Relaxed point defects in BaTi5O11 (P21/c)

Each is one defect in a periodic cell, named by the atoms that it adds and removes. Nearby atoms may have rearranged, and its site needn't be the most stable one. Unless it was free, the lattice is the bulk crystal's, which may come from another functional.

Sc in place of one Ti atom (Ba8O88ScTi39, atomic moments summing to 0.8 μB), loosely relaxed in r2SCAN:
136
Lattice="-6.4276 0 7.581 -8.6621 0 -7.5854 0 -14.0913 0" pbc="T T T"
Ti -9.479 -2.278 -6.392
O -8.163 -1.01 -6.305
Ti -8.089 -9.525 -6.155
O -7.858 -5.75 -5.862
Ba -9.905 -12.939 -5.825
O -6.597 -10.684 -5.739
Ti -6.435 -7.149 -5.579
O -10.704 -1.441 -5.017
O -9.275 -10.448 -4.786
O -9.041 -3.366 -4.753
O -7.484 -13.047 -4.596
O -7.556 -8.424 -4.446
O -5.92 -1.171 -4.418
Ti -7.536 -4.543 -4.312
Ti -6.24 -11.831 -4.187
O -6.003 -5.798 -4.013
O -4.411 -10.59 -3.825
O -11.808 -3.47 -3.751
O -10.175 -8.323 -3.632
Ti -9.989 -2.262 -3.412
Ti -8.605 -9.494 -3.286
O -10.268 -12.883 -3.16
O -8.608 -5.578 -3.132
O -8.735 -1.033 -2.99
O -7.181 -10.739 -2.829
O -6.866 -3.628 -2.829
O -5.498 -12.645 -2.577
Ti -12.701 -4.752 -2.603
Ti -5.14 -4.741 -2.606
O -11.479 -6.03 -2.529
O -3.831 -6.028 -2.495
Ti -11.348 -11.663 -2.352
Ti -3.753 -11.631 -2.356
Ba -13.171 -8.202 -2.067
Sc -9.744 -6.934 -2.083
O -11.093 -1.266 -2.075
O -3.546 -1.273 -2.071
Ba -5.565 -8.19 -2.037
O -9.915 -10.385 -1.909
O -2.277 -10.446 -1.947
Ti -2.095 -13.977 -1.776
O -9.614 -3.38 -1.847
Ti -9.633 -13.965 -1.749
O -8.266 -8.434 -1.694
Ba -6.295 -1.17 -1.749
Ti -8.138 -4.591 -1.417
O -8.04 -13.073 -1.275
Ti -6.695 -11.835 -1.188
O -13.939 -5.576 -1.226
O -6.357 -5.568 -1.227
O -12.533 -10.726 -0.968
O -4.959 -10.718 -0.978
O -12.284 -3.631 -0.959
O -4.714 -3.634 -0.955
O -10.763 -8.379 -0.808
O -3.15 -8.095 -0.798
O -10.783 -12.715 -0.678
O -3.219 -12.714 -0.676
O -1.593 -5.87 -0.622
Ti -10.78 -2.455 -0.554
O -9.072 -5.816 -0.543
Ti -3.235 -2.441 -0.531
Ti -1.901 -9.315 -0.381
Ti -9.249 -9.479 -0.345
O -9.251 -1.202 -0.207
O -1.701 -1.219 -0.205
O -7.596 -10.568 -0.008
O -0.081 -10.538 -0.046
O -15.028 -3.557 0.042
O -7.438 -3.501 0.032
O -13.397 -12.865 0.2
O -5.828 -12.876 0.198
Ti -13.215 -4.763 0.371
Ti -5.658 -4.744 0.382
Ti -4.278 -11.659 0.522
Ti -11.844 -11.626 0.534
O -13.529 -8.216 0.621
O -5.964 -8.203 0.624
O -11.866 -1.363 0.667
O -4.326 -1.37 0.673
O -11.953 -6.026 0.75
O -4.397 -5.976 0.803
O -2.811 -10.461 0.943
O -10.308 -10.517 0.981
O -10.12 -3.359 0.965
O -2.588 -3.371 0.983
O -8.733 -8.501 1.196
O -1.172 -8.507 1.214
Ti -8.351 -2.28 1.175
O -7.05 -0.995 1.296
Ti -6.902 -9.486 1.494
O -6.767 -5.744 1.696
Ti -12.983 -0.135 1.744
Ba -8.795 -12.934 1.759
O -5.468 -10.68 1.84
Ti -5.443 -0.13 1.766
O -12.782 -3.639 1.91
Ti -5.292 -7.133 2.031
Ba -1.948 -5.881 2.032
O -5.274 -3.635 1.951
O -11.556 -12.813 2.068
O -4.002 -12.806 2.072
Ba -9.523 -5.867 2.061
Ti -11.331 -2.446 2.336
Ti -3.801 -2.461 2.355
O -11.266 -8.068 2.466
O -3.714 -8.062 2.488
Ti -9.96 -9.334 2.607
Ti -2.401 -9.347 2.605
O -9.587 -1.438 2.57
O -8.166 -10.414 2.814
O -7.954 -3.391 2.82
O -6.362 -13.025 2.983
O -6.437 -8.426 3.119
O -4.8 -1.164 3.176
Ti -6.466 -4.593 3.25
Ti -5.12 -11.8 3.397
O -4.959 -5.821 3.569
O -3.295 -10.615 3.737
O -10.666 -3.474 3.826
O -9.077 -8.279 3.986
Ti -8.882 -2.278 4.161
Ti -7.543 -9.512 4.339
O -9.176 -12.913 4.407
O -7.559 -5.666 4.453
O -7.621 -1.047 4.584
O -6.036 -10.688 4.742
O -5.84 -3.655 4.76
O -4.392 -12.643 5.008
Ti -8.662 -6.908 5.551
O -8.495 -3.393 5.736
Ba -5.192 -1.168 5.834
O -7.226 -8.325 5.858
Ti -7.027 -4.568 6.132
O -6.931 -13.08 6.291
Ti -5.618 -11.814 6.412

Sc in place of one Ti atom (Ba8O88ScTi39, charge +2, atomic moments summing to 0.8 μB), loosely relaxed in r2SCAN:
136
Lattice="-6.4276 0 7.581 -8.6621 0 -7.5854 0 -14.0913 0" pbc="T T T"
Ti -9.49 -2.241 -6.388
O -8.142 -1.019 -6.323
Ti -8.124 -9.543 -6.145
O -7.783 -5.766 -5.915
Ba -9.899 -12.933 -5.832
O -6.632 -10.686 -5.724
Ti -6.555 -7.262 -5.385
O -10.664 -1.441 -5.033
O -8.998 -3.374 -4.781
O -9.292 -10.449 -4.747
O -7.478 -13.061 -4.592
O -7.587 -8.403 -4.364
O -5.916 -1.219 -4.437
Ti -7.504 -4.545 -4.339
Ti -6.263 -11.805 -4.198
O -5.981 -5.824 -4.061
O -4.426 -10.602 -3.826
O -11.779 -3.476 -3.776
O -10.238 -8.364 -3.535
Ti -9.952 -2.292 -3.4
O -10.287 -12.902 -3.162
Ti -8.73 -9.587 -3.191
O -8.573 -5.588 -3.162
O -8.722 -1.042 -2.998
O -6.821 -3.636 -2.881
O -7.192 -10.729 -2.803
O -5.513 -12.67 -2.578
O -11.46 -6.026 -2.635
Ti -5.087 -4.753 -2.637
Ti -12.685 -4.742 -2.631
O -3.824 -6.062 -2.53
Ti -3.783 -11.646 -2.362
Ti -11.351 -11.67 -2.345
Ba -13.261 -8.221 -2.118
Sc -9.722 -6.845 -2.07
O -11.074 -1.29 -2.092
O -3.53 -1.281 -2.086
Ba -5.608 -8.223 -1.982
O -2.303 -10.463 -1.915
O -9.899 -10.443 -1.867
O -9.584 -3.395 -1.864
Ti -9.643 -13.976 -1.77
Ti -2.094 -13.967 -1.786
Ba -6.28 -1.202 -1.762
O -8.436 -8.443 -1.582
Ti -8.074 -4.554 -1.441
O -8.044 -13.094 -1.279
O -6.31 -5.57 -1.263
Ti -6.659 -11.914 -1.202
O -13.916 -5.599 -1.248
O -12.532 -10.704 -0.97
O -4.97 -10.743 -0.969
O -12.267 -3.672 -0.971
O -4.671 -3.647 -0.996
O -3.168 -8.099 -0.788
O -10.793 -12.725 -0.667
O -3.221 -12.725 -0.674
O -1.589 -5.882 -0.648
O -8.975 -5.772 -0.545
Ti -10.767 -2.455 -0.548
Ti -3.222 -2.432 -0.54
O -11.389 -7.083 -0.382
Ti -9.089 -9.666 -0.266
Ti -1.918 -9.312 -0.341
O -9.239 -1.225 -0.22
O -1.675 -1.224 -0.222
O -0.095 -10.527 -0.035
O -14.987 -3.572 0.009
O -7.371 -3.477 -0.008
O -7.585 -10.644 0.051
O -13.408 -12.855 0.2
O -5.817 -12.905 0.198
Ti -5.619 -4.743 0.328
Ti -13.442 -4.61 0.291
Ti -11.872 -11.66 0.517
Ti -4.267 -11.674 0.527
O -5.978 -8.206 0.64
O -11.709 -6.175 0.557
O -13.55 -8.215 0.69
O -11.853 -1.384 0.653
O -4.299 -1.379 0.66
O -4.371 -5.985 0.783
O -10.374 -10.458 0.949
O -10.084 -3.379 0.943
O -2.82 -10.463 0.965
O -2.55 -3.369 0.961
Ti -8.33 -2.289 1.147
O -8.754 -8.533 1.196
O -1.199 -8.508 1.256
O -7.037 -1.005 1.291
Ti -6.851 -9.463 1.603
O -6.734 -5.718 1.662
Ba -8.801 -12.964 1.769
O -12.7 -3.721 1.844
Ti -12.97 -0.145 1.766
Ti -5.44 -0.143 1.767
O -5.455 -10.692 1.853
O -5.233 -3.626 1.913
Ti -5.288 -7.096 2.012
Ba -1.931 -5.864 2.013
O -11.566 -12.807 2.073
O -3.997 -12.818 2.076
Ba -9.425 -5.869 2.096
Ti -11.293 -2.469 2.315
Ti -3.747 -2.443 2.34
O -11.294 -8.065 2.472
O -3.726 -8.052 2.508
O -9.573 -1.449 2.548
Ti -9.98 -9.323 2.606
Ti -2.446 -9.336 2.632
O -8.188 -10.432 2.831
O -7.928 -3.386 2.804
O -6.355 -13.051 2.984
O -6.446 -8.432 3.141
Ti -6.397 -4.523 3.175
O -4.771 -1.179 3.165
Ti -5.106 -11.832 3.402
O -4.957 -5.818 3.541
O -3.309 -10.621 3.761
O -10.627 -3.504 3.792
O -9.085 -8.293 3.991
Ti -8.864 -2.263 4.144
O -9.183 -12.909 4.405
Ti -7.604 -9.585 4.388
O -7.543 -5.665 4.436
O -7.611 -1.035 4.567
O -6.054 -10.709 4.741
O -5.811 -3.657 4.732
O -4.406 -12.651 5.023
Ti -8.674 -6.954 5.547
O -8.475 -3.39 5.715
Ba -5.18 -1.155 5.815
O -7.251 -8.352 5.871
Ti -7.084 -4.622 6.003
O -6.937 -13.07 6.288
Ti -5.63 -11.808 6.4

Rb in place of one Ba atom (Ba7O88RbTi40, charge +1), loosely relaxed in r2SCAN:
136
Lattice="-6.4276 0 7.581 -8.6621 0 -7.5854 0 -14.0913 0" pbc="T T T"
O -8.616 -3.567 -7.524
Ti -9.492 -2.239 -6.384
O -8.108 -1.058 -6.34
Ti -8.125 -9.469 -6.163
Rb -9.889 -12.876 -5.971
O -7.876 -5.75 -5.854
O -6.582 -10.667 -5.737
Ti -6.42 -7.17 -5.539
O -10.744 -1.492 -5.038
O -9.284 -10.384 -4.783
O -9.065 -3.361 -4.71
O -7.388 -13.032 -4.607
O -7.533 -8.417 -4.461
O -5.915 -1.159 -4.429
Ti -7.583 -4.563 -4.323
Ti -6.201 -11.789 -4.101
O -6.033 -5.811 -3.998
O -4.399 -10.624 -3.844
O -11.808 -3.454 -3.73
O -10.169 -8.256 -3.598
Ti -10.203 -2.364 -3.43
O -9.635 -13.631 -3.341
Ti -8.635 -9.484 -3.282
O -8.885 -0.802 -3.155
O -8.657 -5.656 -3.123
O -7.147 -10.7 -2.828
O -6.91 -3.649 -2.821
O -5.504 -12.65 -2.557
Ti -12.725 -4.779 -2.59
Ti -5.154 -4.756 -2.623
O -11.379 -6.013 -2.506
O -3.835 -6.024 -2.512
Ti -3.725 -11.618 -2.335
Ti -11.428 -11.452 -2.217
O -3.555 -1.287 -2.064
O -9.798 -10.483 -1.993
Ba -5.576 -8.205 -2.043
Ba -13.156 -8.143 -2.046
Ti -9.784 -6.925 -2.045
O -11.111 -1.31 -2.026
O -2.261 -10.448 -1.95
O -9.536 -3.33 -1.896
Ti -2.117 -13.989 -1.754
Ba -6.293 -1.163 -1.758
O -8.332 -8.325 -1.73
Ti -9.641 -13.993 -1.5
Ti -8.124 -4.592 -1.454
O -8.03 -13.085 -1.174
O -13.917 -5.588 -1.221
O -6.379 -5.593 -1.231
Ti -6.706 -11.807 -1.138
O -4.948 -10.723 -0.97
O -12.47 -10.609 -1.013
O -12.259 -3.662 -0.955
O -4.738 -3.648 -0.959
O -10.8 -12.692 -0.849
O -10.685 -8.114 -0.826
O -3.152 -8.087 -0.815
O -3.227 -12.713 -0.684
O -9.155 -5.853 -0.638
O -1.588 -5.873 -0.626
Ti -3.215 -2.505 -0.552
Ti -10.807 -2.492 -0.515
Ti -9.418 -9.323 -0.397
Ti -1.906 -9.308 -0.408
O -9.206 -1.258 -0.211
O -1.696 -1.254 -0.226
O -7.604 -10.522 -0.049
O -7.468 -3.575 0.049
O -5.828 -12.868 0.218
O -13.353 -12.824 0.167
Ti -13.206 -4.771 0.411
Ti -5.669 -4.774 0.374
Ti -4.258 -11.654 0.541
O -13.511 -8.199 0.622
O -5.951 -8.222 0.614
Ti -11.899 -11.582 0.67
O -11.824 -1.379 0.662
O -4.336 -1.392 0.671
O -11.949 -5.99 0.802
O -4.405 -5.996 0.795
O -10.343 -10.465 0.918
O -2.844 -10.391 0.936
O -10.117 -3.395 0.982
O -2.602 -3.404 0.964
O -8.722 -8.508 1.206
O -1.168 -8.479 1.202
Ti -8.333 -2.323 1.213
O -7.049 -1.022 1.297
Ti -6.94 -9.514 1.443
O -6.756 -5.773 1.722
Ti -13.023 -0.108 1.748
Ba -8.751 -12.921 1.825
O -5.485 -10.69 1.849
Ti -5.45 -0.113 1.766
O -5.288 -3.656 1.946
O -12.824 -3.631 1.942
O -11.492 -12.789 2.014
Ti -5.299 -7.174 2.008
Ba -9.515 -5.894 2.032
Ba -1.966 -5.887 2.029
O -4.023 -12.808 2.078
Ti -11.339 -2.446 2.343
Ti -3.851 -2.441 2.27
O -11.253 -8.074 2.483
O -3.708 -8.061 2.51
Ti -9.921 -9.326 2.606
Ti -2.388 -9.336 2.587
O -9.578 -1.456 2.563
O -8.16 -10.421 2.811
O -7.941 -3.404 2.839
O -6.351 -13.046 3.016
O -6.433 -8.423 3.115
O -4.809 -1.176 3.164
Ti -6.459 -4.614 3.264
Ti -5.091 -11.815 3.388
O -4.909 -5.816 3.592
O -3.249 -10.626 3.728
O -10.691 -3.475 3.832
O -9.066 -8.281 3.981
Ti -8.889 -2.274 4.168
Ti -7.498 -9.488 4.316
O -9.184 -12.929 4.424
O -7.54 -5.673 4.455
O -7.631 -1.056 4.587
O -6.017 -10.682 4.742
O -5.806 -3.672 4.773
O -4.342 -12.612 5.013
Ti -8.665 -6.902 5.542
O -8.499 -3.416 5.724
O -7.225 -8.313 5.844
Ba -5.199 -1.16 5.831
O -6.917 -13.073 6.229
Ti -7.006 -4.571 6.161
Ti -5.656 -11.813 6.384
O -6.466 -10.496 7.508

Rb in place of one Ba atom (Ba7O88RbTi40, charge +3, atomic moments summing to 1.7 μB), loosely relaxed in r2SCAN:
136
Lattice="-6.4276 0 7.581 -8.6621 0 -7.5854 0 -14.0913 0" pbc="T T T"
Ti -9.439 -2.238 -6.432
O -8.077 -1.015 -6.289
Ti -8.151 -9.471 -6.137
Rb -9.956 -12.867 -5.932
O -7.851 -5.732 -5.877
O -6.7 -10.714 -5.659
Ti -6.429 -7.164 -5.572
O -10.681 -1.475 -5.022
O -9.316 -10.382 -4.759
O -9.039 -3.381 -4.751
O -5.883 -1.12 -4.528
O -7.559 -8.399 -4.448
Ti -7.547 -4.593 -4.314
O -8.093 -14.073 -3.999
Ti -5.917 -11.516 -4.045
O -6.005 -5.787 -4.009
O -4.401 -10.542 -3.767
O -11.807 -3.529 -3.824
O -10.187 -8.261 -3.577
Ti -10.29 -2.538 -3.55
Ti -8.652 -9.455 -3.276
O -8.482 -0.902 -3.291
O -8.617 -5.661 -3.13
O -10.283 -12.95 -3.028
O -7.17 -10.703 -2.844
O -6.883 -3.633 -2.829
O -5.55 -12.644 -2.599
Ti -12.742 -4.835 -2.611
Ti -5.121 -4.752 -2.625
O -11.361 -6.021 -2.518
O -3.809 -6.004 -2.519
Ti -11.311 -11.607 -2.376
Ti -3.653 -11.652 -2.196
O -10.935 -1.306 -2.163
O -3.5 -1.298 -2.083
Ba -13.115 -8.224 -2.032
Ba -5.572 -8.18 -2.026
Ti -9.777 -6.914 -2.016
O -9.844 -10.449 -1.929
O -2.257 -10.432 -1.938
O -9.516 -3.374 -1.941
Ti -2.072 -13.993 -1.745
O -8.346 -8.332 -1.699
Ba -6.136 -1.178 -1.63
Ti -9.788 -13.864 -1.484
Ti -8.051 -4.613 -1.458
O -8.068 -13.121 -1.312
Ti -6.764 -11.832 -1.164
O -13.893 -5.594 -1.232
O -6.347 -5.591 -1.243
O -12.496 -10.703 -0.959
O -4.99 -10.732 -0.968
O -4.694 -3.653 -0.966
O -12.223 -3.644 -1.002
O -10.691 -8.079 -0.794
O -3.14 -8.064 -0.809
O -3.24 -12.705 -0.664
O -9.127 -5.836 -0.636
O -1.56 -5.848 -0.627
Ti -10.67 -2.586 -0.64
Ti -3.144 -2.546 -0.612
O -10.788 -12.728 -0.501
Ti -9.466 -9.34 -0.407
Ti -1.895 -9.291 -0.391
O -9.201 -1.255 -0.261
O -1.645 -1.249 -0.243
O -7.652 -10.557 -0.033
O -14.983 -3.529 0.02
O -7.445 -3.549 0.02
O -13.396 -12.854 0.214
O -5.866 -12.865 0.2
Ti -5.628 -4.785 0.382
Ti -13.162 -4.737 0.4
O -11.8 -1.349 0.518
Ti -4.335 -11.573 0.597
Ti -11.953 -11.509 0.615
O -13.497 -8.231 0.634
O -5.971 -8.232 0.614
O -4.309 -1.385 0.63
O -11.936 -5.988 0.786
O -4.387 -6.012 0.787
O -2.869 -10.376 0.94
O -2.548 -3.375 0.948
O -10.409 -10.432 0.997
O -10.121 -3.374 0.952
O -8.732 -8.484 1.219
O -1.186 -8.474 1.224
Ti -8.305 -2.279 1.166
O -7.035 -0.997 1.261
Ti -6.984 -9.508 1.431
Ti -12.825 -0.222 1.47
O -6.744 -5.761 1.7
Ba -8.812 -12.903 1.836
Ti -5.458 -0.059 1.766
O -5.514 -10.682 1.865
O -12.779 -3.614 1.918
O -5.273 -3.647 1.921
Ti -5.305 -7.188 2.01
Ba -9.511 -5.855 2.025
Ba -1.954 -5.897 2.02
O -4.056 -12.779 2.079
O -11.747 -12.78 2.179
Ti -3.877 -2.413 2.172
Ti -11.297 -2.473 2.354
O -3.72 -8.062 2.512
O -11.261 -8.044 2.508
O -9.559 -1.441 2.529
Ti -2.408 -9.334 2.605
Ti -9.879 -9.231 2.592
O -8.186 -10.403 2.826
O -7.92 -3.389 2.806
O -6.378 -13.045 3.012
O -6.439 -8.418 3.112
O -4.785 -1.164 3.127
Ti -6.469 -4.611 3.25
Ti -5.119 -11.814 3.439
O -4.914 -5.833 3.575
O -3.3 -10.611 3.751
O -10.663 -3.451 3.82
O -9.045 -8.24 3.992
Ti -8.834 -2.251 4.125
Ti -7.487 -9.464 4.317
O -9.19 -12.925 4.443
O -7.518 -5.66 4.449
O -7.594 -1.026 4.562
O -5.777 -3.673 4.744
O -6.033 -10.677 4.76
O -4.388 -12.62 5.033
Ti -8.648 -6.893 5.56
O -8.447 -3.407 5.682
Ba -5.152 -1.159 5.741
O -7.214 -8.307 5.856
Ti -6.958 -4.582 6.139
O -6.913 -13.072 6.244
Ti -5.651 -11.794 6.406
O -6.495 -10.485 7.519

Rb in place of one Ba atom (Ba7O88RbTi40, charge +2, atomic moments summing to 0.9 μB), loosely relaxed in r2SCAN:
136
Lattice="-6.4276 0 7.581 -8.6621 0 -7.5854 0 -14.0913 0" pbc="T T T"
Ti -9.457 -2.254 -6.464
O -8.081 -1.073 -6.416
Ti -8.135 -9.485 -6.134
Rb -9.891 -12.895 -5.889
O -7.855 -5.747 -5.88
O -6.691 -10.722 -5.663
Ti -6.428 -7.169 -5.563
O -10.692 -1.455 -5.072
O -9.04 -3.372 -4.774
O -9.309 -10.377 -4.748
O -5.89 -1.169 -4.502
O -7.549 -8.405 -4.44
Ti -7.557 -4.589 -4.332
Ti -5.927 -11.54 -4.052
O -6.014 -5.796 -4.012
O -8.001 -14.058 -3.904
O -4.405 -10.553 -3.779
O -11.766 -3.459 -3.792
O -10.177 -8.253 -3.575
Ti -10.188 -2.401 -3.564
Ti -8.641 -9.456 -3.262
O -8.632 -0.89 -3.157
O -10.3 -12.912 -3.061
O -8.632 -5.654 -3.136
O -7.162 -10.706 -2.834
O -6.888 -3.648 -2.84
O -5.529 -12.627 -2.576
Ti -12.718 -4.789 -2.627
Ti -5.129 -4.754 -2.63
O -11.361 -6.005 -2.519
O -3.818 -6.015 -2.517
Ti -11.317 -11.6 -2.36
Ti -3.655 -11.663 -2.203
O -10.983 -1.284 -2.132
O -3.524 -1.299 -2.106
Ba -13.114 -8.21 -2.03
Ba -5.574 -8.187 -2.016
Ti -9.777 -6.909 -2.025
O -9.838 -10.44 -1.926
O -2.255 -10.436 -1.937
O -9.521 -3.352 -1.933
Ti -2.07 -14.004 -1.755
O -8.341 -8.324 -1.695
Ba -6.224 -1.151 -1.727
Ti -9.736 -13.869 -1.568
Ti -8.066 -4.604 -1.463
O -13.881 -5.586 -1.252
O -8.063 -13.079 -1.242
Ti -6.741 -11.815 -1.154
O -6.359 -5.594 -1.246
O -4.72 -3.654 -0.977
O -12.235 -3.635 -0.99
O -12.509 -10.708 -0.939
O -4.964 -10.722 -0.949
O -10.69 -8.079 -0.795
O -3.133 -8.074 -0.811
O -3.225 -12.704 -0.664
Ti -10.683 -2.55 -0.652
O -1.559 -5.861 -0.637
O -9.132 -5.832 -0.64
Ti -3.193 -2.52 -0.611
O -10.78 -12.728 -0.545
Ti -9.462 -9.336 -0.403
Ti -1.881 -9.295 -0.382
O -1.678 -1.255 -0.265
O -9.214 -1.237 -0.246
O -0.069 -10.49 -0.054
O -7.63 -10.535 -0.03
O -15.005 -3.569 0.014
O -7.451 -3.549 0.013
O -13.409 -12.861 0.233
O -5.84 -12.861 0.209
Ti -13.172 -4.752 0.385
Ti -5.643 -4.781 0.377
Ti -11.932 -11.566 0.597
Ti -4.307 -11.587 0.606
O -13.494 -8.237 0.637
O -5.96 -8.226 0.623
O -4.319 -1.386 0.631
O -11.813 -1.344 0.573
O -11.939 -5.996 0.785
O -4.394 -6.004 0.783
O -10.117 -3.373 0.936
O -2.578 -3.382 0.931
O -10.403 -10.437 0.996
O -2.847 -10.381 0.952
O -8.73 -8.483 1.225
O -1.177 -8.475 1.226
Ti -8.315 -2.275 1.157
O -7.039 -0.992 1.264
Ti -6.968 -9.507 1.439
Ti -12.881 -0.265 1.536
O -6.746 -5.763 1.701
Ti -5.448 -0.078 1.745
Ba -8.823 -12.912 1.821
O -5.501 -10.682 1.868
O -12.783 -3.631 1.914
O -5.272 -3.645 1.919
Ti -5.297 -7.18 2.02
Ba -9.506 -5.855 2.017
Ba -1.955 -5.884 2.019
O -4.036 -12.785 2.092
O -11.759 -12.804 2.19
Ti -3.861 -2.425 2.21
Ti -11.291 -2.489 2.331
O -3.709 -8.051 2.513
O -11.253 -8.045 2.51
O -9.561 -1.452 2.529
Ti -2.402 -9.337 2.614
Ti -9.877 -9.241 2.589
O -8.178 -10.405 2.825
O -7.925 -3.395 2.801
O -6.374 -13.044 3.002
O -6.43 -8.418 3.122
O -4.784 -1.161 3.126
Ti -6.468 -4.604 3.243
Ti -5.118 -11.827 3.435
O -4.896 -5.807 3.564
O -3.299 -10.586 3.769
O -10.659 -3.481 3.803
O -9.045 -8.248 3.995
Ti -8.847 -2.264 4.131
Ti -7.484 -9.477 4.325
O -9.186 -12.927 4.435
O -7.519 -5.667 4.438
O -7.597 -1.043 4.563
O -5.781 -3.665 4.737
O -6.033 -10.682 4.762
O -4.393 -12.619 5.041
Ti -8.651 -6.905 5.55
O -8.464 -3.416 5.685
Ba -5.14 -1.162 5.742
O -7.209 -8.311 5.856
Ti -6.972 -4.588 6.124
O -6.913 -13.084 6.241
Ti -5.652 -11.803 6.417
